Relaxed structures from a DFT study of Cu substituting for Si at the (114)[1-10] symmetric tilt grain boundary in C11b WSi2

They can include metastable forms and reference structures, such as a clean host or a free molecule. Learned potentials proposed many of the starting structures, and made any amorphous part.

A slab (CuSi95W48), relaxed in r2SCAN with the first 24 atoms held:
144
Lattice="6.8128 -5.9878 0 6.8128 5.9878 0 0 0 37.21" pbc="T T F"
Si 1.984 0.124 16.901
Si 6.526 0.124 16.901
Si 11.068 0.124 16.901
Si 6.538 -2.527 17.208
Si 4.267 3.461 17.208
Si 8.809 3.461 17.208
W 6.48 -5.102 17.763
W 4.209 0.886 17.763
W 8.751 0.886 17.763
Si 4.564 -1.54 18.155
Si 9.106 -1.54 18.155
Si 6.835 4.448 18.155
Si 7.688 -3.392 19.041
Si 5.416 2.596 19.041
Si 9.958 2.596 19.041
W 2.389 -0.975 19.374
W 6.931 -0.975 19.374
W 11.473 -0.975 19.374
Si 2.749 1.519 19.88
Si 7.291 1.519 19.88
Si 11.833 1.519 19.88
Si 4.812 -1.76 20.519
Si 9.355 -1.76 20.519
Si 7.083 4.228 20.519
Si 6.554 -5.511 6.496
Si 4.283 0.477 6.496
Si 8.825 0.477 6.496
W 2.011 0.802 7.52
W 6.553 0.802 7.52
W 11.095 0.802 7.52
Si 1.989 -1.669 7.925
Si 6.531 -1.67 7.925
Si 11.073 -1.669 7.925
Si 6.547 -4.018 8.267
Si 4.276 1.97 8.267
Si 8.818 1.97 8.267
W 4.269 -0.77 8.921
W 8.811 -0.77 8.921
W 6.54 5.218 8.921
Si 4.272 -3.313 9.293
Si 8.814 -3.313 9.293
Si 6.543 2.674 9.292
Si 1.999 0.069 9.886
Si 6.541 0.069 9.886
Si 11.083 0.069 9.886
W 6.542 -2.485 10.413
W 4.271 3.503 10.413
W 8.813 3.503 10.413
Si 6.541 -5.044 10.832
Si 4.271 0.944 10.832
Si 8.812 0.944 10.832
Si 4.271 -1.64 11.35
Si 8.813 -1.64 11.35
Si 6.542 4.347 11.35
W 8.813 -4.191 11.863
W 6.542 1.796 11.863
W 11.084 1.797 11.863
Si 2 -0.769 12.359
Si 6.542 -0.769 12.359
Si 11.083 -0.769 12.359
Si 6.542 -3.347 12.844
Si 4.271 2.641 12.844
Si 8.813 2.641 12.844
W 4.27 0.079 13.333
W 8.812 0.079 13.332
W 13.354 0.079 13.333
Si 4.269 -2.494 13.857
Si 8.811 -2.494 13.857
Si 6.54 3.494 13.857
Si 2.001 0.923 14.329
Si 6.543 0.923 14.329
Si 11.084 0.923 14.329
W 1.998 -1.629 14.84
W 6.54 -1.629 14.84
W 11.082 -1.629 14.84
Si 6.549 -4.224 15.322
Si 4.278 1.764 15.322
Si 8.82 1.764 15.322
Si 4.258 -0.766 15.773
Si 8.8 -0.766 15.772
Si 6.529 5.222 15.772
W 4.295 -3.345 16.298
W 8.837 -3.345 16.298
W 6.566 2.643 16.297
W 7.211 -5.219 20.921
W 4.939 0.767 20.92
W 9.482 0.767 20.92
Si 7.104 -2.658 21.413
Si 4.832 3.326 21.407
Si 9.375 3.327 21.407
Si 2.624 -0.077 21.882
Si 7.165 -0.079 21.882
Si 11.707 -0.077 21.881
W 4.871 -3.504 22.367
W 9.413 -3.505 22.367
W 7.142 2.482 22.357
Si 4.888 -0.917 22.925
Si 9.429 -0.916 22.925
Si 7.159 5.073 22.921
Si 7.147 -4.354 23.368
Si 4.877 1.63 23.366
Si 9.418 1.63 23.366
W 2.622 -1.788 23.854
W 7.161 -1.788 23.861
W 4.886 4.2 23.854
Si 2.611 0.769 24.375
Si 7.153 0.763 24.37
Si 11.695 0.769 24.375
Si 7.157 3.346 24.834
Si 4.889 -2.642 24.855
Si 9.424 -2.642 24.855
W 0.343 -0.062 25.352
W 4.88 -0.073 25.354
W 9.432 -0.073 25.354
Si 7.156 -3.493 25.874
Si 4.881 2.478 25.859
Si 9.432 2.478 25.859
Si 2.625 -0.923 26.376
Si 7.155 -0.872 26.441
Si 11.687 -0.923 26.376
W 2.614 1.637 26.806
W 11.701 1.636 26.806
W 7.156 1.691 26.75
Si 4.897 -1.796 27.34
Si 9.415 -1.796 27.339
Si 7.156 4.197 27.3
Si 7.157 -5.186 27.936
Si 4.987 0.788 27.985
Si 9.33 0.786 27.983
W 7.157 -2.633 28.305
W 4.883 3.35 28.286
W 9.427 3.348 28.285
Si 2.622 0.062 28.931
Cu 7.159 0.132 28.933
Si 11.695 0.061 28.931
Si 7.152 2.425 29.191
Si 4.874 -3.563 29.269
Si 9.428 -3.564 29.269
W 4.838 -1.141 29.733
W 9.483 -1.142 29.733
W 7.16 4.872 29.682
Si 7.16 -1.329 30.638
Si 2.587 -1.379 30.754
Si 11.732 -1.383 30.752

A slab (CuSi95W48), relaxed in r2SCAN with the first 24 atoms held:
144
Lattice="6.8128 -5.9878 0 6.8128 5.9878 0 0 0 37.21" pbc="T T F"
Si 1.984 0.124 16.901
Si 6.526 0.124 16.901
Si 11.068 0.124 16.901
Si 6.538 -2.527 17.208
Si 4.267 3.461 17.208
Si 8.809 3.461 17.208
W 6.48 -5.102 17.763
W 4.209 0.886 17.763
W 8.751 0.886 17.763
Si 4.564 -1.54 18.155
Si 9.106 -1.54 18.155
Si 6.835 4.448 18.155
Si 7.688 -3.392 19.041
Si 5.416 2.596 19.041
Si 9.958 2.596 19.041
W 2.389 -0.975 19.374
W 6.931 -0.975 19.374
W 11.473 -0.975 19.374
Si 2.749 1.519 19.88
Si 7.291 1.519 19.88
Si 11.833 1.519 19.88
Si 4.812 -1.76 20.519
Si 9.355 -1.76 20.519
Si 7.083 4.228 20.519
Si 6.554 -5.511 6.496
Si 4.283 0.476 6.496
Si 8.825 0.476 6.496
W 2.011 0.801 7.521
W 6.553 0.802 7.521
W 11.095 0.801 7.521
Si 1.988 -1.669 7.926
Si 6.531 -1.67 7.926
Si 11.073 -1.669 7.926
Si 6.547 -4.018 8.267
Si 4.276 1.97 8.267
Si 8.818 1.97 8.267
W 4.268 -0.77 8.922
W 8.81 -0.77 8.922
W 6.539 5.218 8.922
Si 4.272 -3.313 9.293
Si 8.814 -3.313 9.293
Si 6.543 2.674 9.293
Si 1.999 0.069 9.886
Si 6.541 0.069 9.886
Si 11.082 0.069 9.886
W 6.542 -2.485 10.414
W 4.271 3.503 10.413
W 8.813 3.503 10.413
Si 6.541 -5.044 10.832
Si 4.27 0.944 10.832
Si 8.812 0.944 10.832
Si 4.27 -1.64 11.351
Si 8.812 -1.64 11.351
Si 6.541 4.347 11.351
W 8.813 -4.191 11.863
W 6.542 1.797 11.863
W 11.084 1.797 11.863
Si 1.999 -0.769 12.36
Si 6.541 -0.769 12.36
Si 11.083 -0.769 12.36
Si 6.542 -3.347 12.845
Si 4.271 2.641 12.845
Si 8.813 2.641 12.845
W 4.27 0.079 13.333
W 8.812 0.079 13.333
W 13.354 0.079 13.333
Si 4.269 -2.494 13.857
Si 8.811 -2.494 13.857
Si 6.54 3.494 13.857
Si 2.001 0.923 14.329
Si 6.542 0.923 14.329
Si 11.084 0.923 14.329
W 1.998 -1.629 14.84
W 6.54 -1.629 14.84
W 11.082 -1.629 14.84
Si 6.549 -4.224 15.323
Si 4.278 1.764 15.323
Si 8.82 1.764 15.322
Si 4.258 -0.766 15.773
Si 8.8 -0.766 15.773
Si 6.529 5.222 15.773
W 4.295 -3.345 16.297
W 8.837 -3.345 16.298
W 6.566 2.643 16.298
W 7.209 -5.22 20.921
W 4.94 0.769 20.922
W 9.48 0.767 20.923
Si 7.104 -2.661 21.409
Si 4.833 3.327 21.409
Si 9.374 3.327 21.405
Si 2.623 -0.077 21.88
Si 7.166 -0.078 21.882
Si 11.706 -0.078 21.881
W 4.871 -3.504 22.367
W 9.412 -3.504 22.368
W 7.142 2.484 22.367
Si 4.889 -0.913 22.923
Si 9.43 -0.916 22.925
Si 7.157 5.074 22.922
Si 7.147 -4.355 23.366
Si 4.877 1.633 23.366
Si 9.418 1.629 23.366
W 2.62 -1.787 23.851
W 7.162 -1.787 23.86
W 4.889 4.201 23.86
Si 2.611 0.766 24.373
Si 7.153 0.77 24.376
Si 11.696 0.77 24.376
Si 4.888 -2.642 24.846
Si 7.156 3.346 24.845
Si 9.428 -2.639 24.855
W 0.34 -0.065 25.35
W 4.89 -0.065 25.351
W 9.427 -0.072 25.36
Si 7.163 -3.5 25.872
Si 4.879 2.488 25.871
Si 9.428 2.484 25.855
Si 2.614 -0.925 26.351
Si 7.155 -0.909 26.389
Si 11.7 -0.908 26.389
W 2.615 1.621 26.782
W 7.167 1.648 26.8
W 11.69 1.649 26.8
Si 4.892 -1.787 27.317
Si 7.151 4.2 27.316
Si 9.428 -1.837 27.361
Si 9.428 0.808 27.922
Si 7.169 -5.136 27.955
Si 4.876 0.852 27.955
W 7.119 -2.61 28.291
W 4.924 3.377 28.288
W 9.427 3.384 28.273
Si 2.616 -0.02 28.787
Si 7.147 0.124 28.996
Si 11.71 0.12 28.992
Cu 9.428 -3.604 29.332
Si 4.819 -3.533 29.285
Si 7.218 2.456 29.286
W 4.896 -1.062 29.695
W 9.428 -1.052 29.687
W 7.15 4.926 29.695
Si 7.19 -1.493 30.684
Si 11.668 -1.496 30.682
Si 2.617 -1.298 30.723

A slab (CuSi95W48), relaxed in r2SCAN with the first 24 atoms held:
144
Lattice="6.8128 -5.9878 0 6.8128 5.9878 0 0 0 37.21" pbc="T T F"
Si 1.984 0.124 16.901
Si 6.526 0.124 16.901
Si 11.068 0.124 16.901
Si 6.538 -2.527 17.208
Si 4.267 3.461 17.208
Si 8.809 3.461 17.208
W 6.48 -5.102 17.763
W 4.209 0.886 17.763
W 8.751 0.886 17.763
Si 4.564 -1.54 18.155
Si 9.106 -1.54 18.155
Si 6.835 4.448 18.155
Si 7.688 -3.392 19.041
Si 5.416 2.596 19.041
Si 9.958 2.596 19.041
W 2.389 -0.975 19.374
W 6.931 -0.975 19.374
W 11.473 -0.975 19.374
Si 2.749 1.519 19.88
Si 7.291 1.519 19.88
Si 11.833 1.519 19.88
Si 4.812 -1.76 20.519
Si 9.355 -1.76 20.519
Si 7.083 4.228 20.519
Si 6.554 -5.511 6.496
Si 4.283 0.477 6.496
Si 8.825 0.477 6.496
W 2.011 0.802 7.521
W 6.553 0.802 7.521
W 11.095 0.802 7.521
Si 1.989 -1.669 7.926
Si 6.531 -1.669 7.926
Si 11.073 -1.669 7.926
Si 6.547 -4.017 8.267
Si 4.276 1.97 8.267
Si 8.818 1.97 8.267
W 4.269 -0.77 8.922
W 8.811 -0.77 8.922
W 6.54 5.218 8.922
Si 4.272 -3.313 9.293
Si 8.814 -3.313 9.293
Si 6.543 2.674 9.293
Si 1.999 0.069 9.886
Si 6.541 0.069 9.886
Si 11.083 0.069 9.886
W 6.542 -2.484 10.413
W 4.271 3.503 10.413
W 8.813 3.503 10.413
Si 6.542 -5.044 10.832
Si 4.271 0.944 10.832
Si 8.812 0.944 10.832
Si 4.271 -1.64 11.35
Si 8.813 -1.64 11.35
Si 6.542 4.348 11.35
W 8.813 -4.191 11.863
W 6.542 1.797 11.863
W 11.084 1.797 11.863
Si 2 -0.769 12.36
Si 6.542 -0.769 12.359
Si 11.084 -0.769 12.36
Si 6.542 -3.347 12.845
Si 4.271 2.641 12.845
Si 8.813 2.641 12.845
W 4.27 0.079 13.333
W 8.812 0.079 13.332
W 13.354 0.079 13.333
Si 4.269 -2.494 13.857
Si 8.811 -2.494 13.857
Si 6.54 3.494 13.857
Si 2.001 0.923 14.329
Si 6.543 0.923 14.329
Si 11.085 0.923 14.329
W 1.998 -1.629 14.84
W 6.54 -1.629 14.84
W 11.082 -1.629 14.84
Si 6.549 -4.224 15.323
Si 4.278 1.764 15.323
Si 8.82 1.764 15.323
Si 4.258 -0.766 15.773
Si 8.8 -0.766 15.773
Si 6.529 5.222 15.772
W 4.296 -3.345 16.297
W 8.838 -3.345 16.298
W 6.567 2.643 16.297
W 7.211 -5.22 20.918
W 4.941 0.768 20.92
W 9.48 0.768 20.92
Si 7.104 -2.663 21.409
Si 4.833 3.328 21.409
Si 9.375 3.328 21.409
Si 2.622 -0.077 21.882
Si 7.165 -0.081 21.882
Si 11.708 -0.077 21.881
W 4.871 -3.505 22.364
W 9.412 -3.504 22.364
W 7.142 2.483 22.363
Si 4.887 -0.917 22.922
Si 9.431 -0.917 22.922
Si 7.159 5.079 22.927
Si 7.148 -4.354 23.375
Si 4.875 1.632 23.364
Si 9.419 1.632 23.364
W 2.623 -1.791 23.855
W 7.161 -1.794 23.862
W 4.885 4.197 23.855
Si 2.607 0.768 24.374
Si 7.153 0.77 24.366
Si 11.7 0.768 24.374
Si 4.891 -2.647 24.85
Si 9.422 -2.647 24.85
Si 7.156 3.345 24.851
W 0.343 -0.091 25.317
W 4.882 -0.065 25.346
W 9.43 -0.065 25.346
Si 7.157 -3.552 25.938
Si 4.882 2.493 25.859
Si 9.432 2.493 25.86
Si 2.578 -0.905 26.396
Si 7.155 -0.917 26.351
Si 11.733 -0.906 26.394
W 2.64 1.65 26.796
W 11.675 1.65 26.796
W 7.156 1.651 26.791
Si 4.868 -1.791 27.301
Si 9.445 -1.791 27.301
Si 7.158 4.238 27.365
Si 4.854 0.801 27.916
Si 9.46 0.8 27.916
Cu 7.158 -5.132 28.233
W 7.155 -2.503 28.305
W 4.875 3.343 28.298
W 9.438 3.341 28.298
Si 7.158 0.028 28.838
Si 2.534 0.032 28.908
Si 11.779 0.027 28.904
Si 4.946 -3.536 29.227
Si 9.367 -3.533 29.23
Si 7.152 2.374 29.225
W 4.889 -1.071 29.68
W 9.429 -1.07 29.68
W 7.159 4.706 29.812
Si 2.642 -1.4 30.741
Si 11.675 -1.399 30.743
Si 7.159 -1.245 30.771

A slab (CuSi95W48), relaxed in r2SCAN with the first 24 atoms held:
144
Lattice="6.8128 -5.9878 0 6.8128 5.9878 0 0 0 37.21" pbc="T T F"
Si 1.984 0.124 16.901
Si 6.526 0.124 16.901
Si 11.068 0.124 16.901
Si 6.538 -2.527 17.208
Si 4.267 3.461 17.208
Si 8.809 3.461 17.208
W 6.48 -5.102 17.763
W 4.209 0.886 17.763
W 8.751 0.886 17.763
Si 4.564 -1.54 18.155
Si 9.106 -1.54 18.155
Si 6.835 4.448 18.155
Si 7.688 -3.392 19.041
Si 5.416 2.596 19.041
Si 9.958 2.596 19.041
W 2.389 -0.975 19.374
W 6.931 -0.975 19.374
W 11.473 -0.975 19.374
Si 2.749 1.519 19.88
Si 7.291 1.519 19.88
Si 11.833 1.519 19.88
Si 4.812 -1.76 20.519
Si 9.355 -1.76 20.519
Si 7.083 4.228 20.519
Si 6.572 -5.439 6.464
Si 8.82 0.34 6.528
Si 4.253 0.551 6.463
Cu 8.778 -2.516 6.966
W 2.006 0.799 7.505
W 6.513 0.827 7.517
W 11.124 0.823 7.517
Si 1.999 -1.691 7.93
Si 10.993 -1.65 7.898
Si 6.61 -1.646 7.907
Si 6.549 -4.041 8.304
Si 4.272 1.946 8.303
Si 8.814 1.907 8.278
W 4.292 -0.761 8.913
W 6.518 5.227 8.911
W 8.811 -0.777 8.976
Si 4.262 -3.305 9.295
Si 6.55 2.683 9.295
Si 8.814 -3.353 9.352
Si 1.999 0.056 9.877
Si 6.543 0.082 9.886
Si 11.081 0.08 9.886
W 6.546 -2.486 10.395
W 4.266 3.503 10.393
W 8.813 3.51 10.41
Si 6.537 -5.052 10.837
Si 4.274 0.936 10.838
Si 8.812 0.961 10.843
Si 4.271 -1.637 11.34
Si 6.541 4.351 11.34
Si 8.812 -1.639 11.37
W 8.813 -4.192 11.865
W 6.539 1.801 11.866
W 11.086 1.801 11.866
Si 1.999 -0.77 12.358
Si 6.539 -0.766 12.361
Si 11.085 -0.766 12.361
Si 6.543 -3.345 12.842
Si 4.269 2.643 12.842
Si 8.812 2.641 12.845
W 4.269 0.08 13.332
W 8.812 0.079 13.337
W 13.354 0.08 13.331
Si 4.269 -2.492 13.857
Si 8.811 -2.497 13.863
Si 6.54 3.495 13.856
Si 2 0.92 14.334
Si 6.542 0.925 14.33
Si 11.084 0.925 14.33
W 1.998 -1.629 14.839
W 6.541 -1.628 14.837
W 11.08 -1.628 14.838
Si 6.549 -4.224 15.322
Si 4.278 1.764 15.322
Si 8.82 1.764 15.324
Si 4.258 -0.766 15.773
Si 8.8 -0.765 15.776
Si 6.528 5.222 15.773
W 4.296 -3.345 16.298
W 8.837 -3.345 16.299
W 6.566 2.643 16.298
W 7.21 -5.219 20.923
W 4.938 0.768 20.922
W 9.482 0.768 20.923
Si 7.103 -2.66 21.406
Si 4.833 3.327 21.407
Si 9.375 3.327 21.406
Si 2.622 -0.077 21.881
Si 7.166 -0.077 21.88
Si 11.709 -0.077 21.881
W 4.87 -3.503 22.368
W 9.413 -3.504 22.367
W 7.141 2.485 22.366
Si 4.887 -0.915 22.92
Si 9.43 -0.914 22.92
Si 7.159 5.072 22.923
Si 7.147 -4.355 23.364
Si 4.877 1.633 23.363
Si 9.417 1.633 23.364
W 2.617 -1.787 23.861
W 7.161 -1.79 23.856
W 4.892 4.201 23.861
Si 2.609 0.773 24.375
Si 7.153 0.769 24.374
Si 11.697 0.773 24.376
Si 4.887 -2.642 24.846
Si 9.426 -2.642 24.846
Si 7.157 3.341 24.849
W 4.886 -0.067 25.348
W 9.426 -0.067 25.348
W 0.343 -0.065 25.355
Si 7.156 -3.493 25.872
Si 4.881 2.483 25.866
Si 9.431 2.483 25.867
Si 2.607 -0.921 26.371
Si 7.156 -0.898 26.391
Si 11.705 -0.92 26.371
W 2.619 1.641 26.808
W 11.696 1.641 26.808
W 7.158 1.651 26.801
Si 4.876 -1.787 27.298
Si 9.437 -1.788 27.297
Si 7.156 4.187 27.321
Si 7.157 -5.168 27.932
Si 4.921 0.833 27.933
Si 9.394 0.834 27.935
W 7.157 -2.611 28.258
W 4.87 3.374 28.296
W 9.442 3.376 28.296
Si 2.624 0.095 28.904
Si 11.693 0.1 28.91
Si 7.159 -0.067 29.055
Si 7.157 2.389 29.25
Si 4.98 -3.496 29.303
Si 9.33 -3.5 29.301
W 4.812 -1.037 29.628
W 9.509 -1.042 29.628
W 7.161 4.877 29.696
Si 2.587 -1.33 30.733
Si 11.736 -1.334 30.732

A slab (CuSi95W48), relaxed in r2SCAN with the first 24 atoms held:
144
Lattice="6.8128 -5.9878 0 6.8128 5.9878 0 0 0 37.21" pbc="T T F"
Si 1.984 0.124 16.901
Si 6.526 0.124 16.901
Si 11.068 0.124 16.901
Si 6.538 -2.527 17.208
Si 4.267 3.461 17.208
Si 8.809 3.461 17.208
W 6.48 -5.102 17.763
W 4.209 0.886 17.763
W 8.751 0.886 17.763
Si 4.564 -1.54 18.155
Si 9.106 -1.54 18.155
Si 6.835 4.448 18.155
Si 7.688 -3.392 19.041
Si 5.416 2.596 19.041
Si 9.958 2.596 19.041
W 2.389 -0.975 19.374
W 6.931 -0.975 19.374
W 11.473 -0.975 19.374
Si 2.749 1.519 19.88
Si 7.291 1.519 19.88
Si 11.833 1.519 19.88
Si 4.812 -1.76 20.519
Si 9.355 -1.76 20.519
Si 7.083 4.228 20.519
Si 6.554 -5.511 6.496
Si 4.283 0.477 6.496
Si 8.825 0.477 6.496
W 2.011 0.802 7.521
W 6.553 0.802 7.521
W 11.095 0.802 7.521
Si 1.989 -1.669 7.926
Si 6.531 -1.669 7.926
Si 11.073 -1.669 7.926
Si 6.547 -4.017 8.267
Si 4.276 1.97 8.267
Si 8.818 1.97 8.267
W 4.269 -0.77 8.922
W 8.811 -0.77 8.922
W 6.54 5.218 8.922
Si 4.272 -3.313 9.293
Si 8.814 -3.313 9.293
Si 6.543 2.674 9.293
Si 1.999 0.069 9.886
Si 6.541 0.069 9.886
Si 11.083 0.069 9.886
W 6.542 -2.484 10.414
W 4.271 3.503 10.414
W 8.813 3.503 10.414
Si 6.541 -5.044 10.832
Si 4.27 0.944 10.832
Si 8.812 0.944 10.832
Si 4.27 -1.64 11.351
Si 8.812 -1.64 11.351
Si 6.541 4.347 11.351
W 8.813 -4.191 11.863
W 6.542 1.797 11.863
W 11.084 1.797 11.864
Si 1.999 -0.769 12.36
Si 6.541 -0.769 12.36
Si 11.083 -0.769 12.36
Si 6.542 -3.347 12.845
Si 4.271 2.641 12.845
Si 8.813 2.641 12.845
W 4.27 0.079 13.333
W 8.812 0.079 13.333
W 13.354 0.079 13.333
Si 4.269 -2.494 13.857
Si 8.811 -2.494 13.857
Si 6.54 3.494 13.857
Si 2.001 0.923 14.329
Si 6.542 0.923 14.329
Si 11.084 0.923 14.329
W 1.998 -1.629 14.84
W 6.54 -1.629 14.84
W 11.082 -1.629 14.84
Si 6.549 -4.224 15.323
Si 4.278 1.764 15.323
Si 8.82 1.764 15.323
Si 4.258 -0.766 15.773
Si 8.8 -0.766 15.773
Si 6.529 5.222 15.773
W 4.295 -3.345 16.298
W 8.837 -3.345 16.298
W 6.566 2.643 16.298
W 7.21 -5.22 20.922
W 4.938 0.768 20.922
W 9.483 0.768 20.922
Si 7.103 -2.66 21.404
Si 4.833 3.327 21.409
Si 9.375 3.327 21.408
Si 2.623 -0.077 21.881
Si 7.166 -0.077 21.879
Si 11.708 -0.077 21.881
W 4.871 -3.503 22.369
W 9.412 -3.504 22.369
W 7.142 2.484 22.365
Si 4.885 -0.913 22.921
Si 9.432 -0.913 22.921
Si 7.159 5.071 22.923
Si 7.147 -4.358 23.358
Si 4.877 1.634 23.366
Si 9.417 1.634 23.366
W 7.161 -1.79 23.85
W 2.617 -1.787 23.863
W 4.892 4.202 23.863
Si 2.609 0.772 24.376
Si 7.153 0.769 24.373
Si 11.697 0.772 24.377
Si 4.884 -2.637 24.848
Si 9.429 -2.637 24.848
Si 7.157 3.34 24.851
W 4.878 -0.063 25.347
W 9.434 -0.063 25.348
W 0.343 -0.068 25.356
Si 7.156 -3.507 25.837
Si 4.881 2.485 25.871
Si 9.432 2.484 25.872
Si 2.611 -0.918 26.384
Si 7.156 -0.887 26.381
Si 11.701 -0.918 26.384
W 2.617 1.645 26.818
W 11.698 1.644 26.819
W 7.157 1.657 26.797
Si 4.875 -1.786 27.309
Si 9.438 -1.786 27.308
Si 7.157 4.187 27.328
Si 7.157 -5.188 27.919
Si 4.923 0.83 27.944
Si 9.391 0.831 27.945
W 7.157 -2.628 28.196
W 4.876 3.367 28.309
W 9.436 3.368 28.309
Si 2.626 0.119 28.954
Si 11.691 0.122 28.957
Si 7.158 -0.054 29.053
Si 4.992 -3.503 29.32
Si 9.321 -3.506 29.319
Si 7.155 2.384 29.256
W 4.845 -1.052 29.66
W 9.473 -1.055 29.66
W 7.16 4.89 29.699
Cu 7.16 -2.151 30.655
Si 2.601 -1.379 30.725
Si 11.719 -1.381 30.724
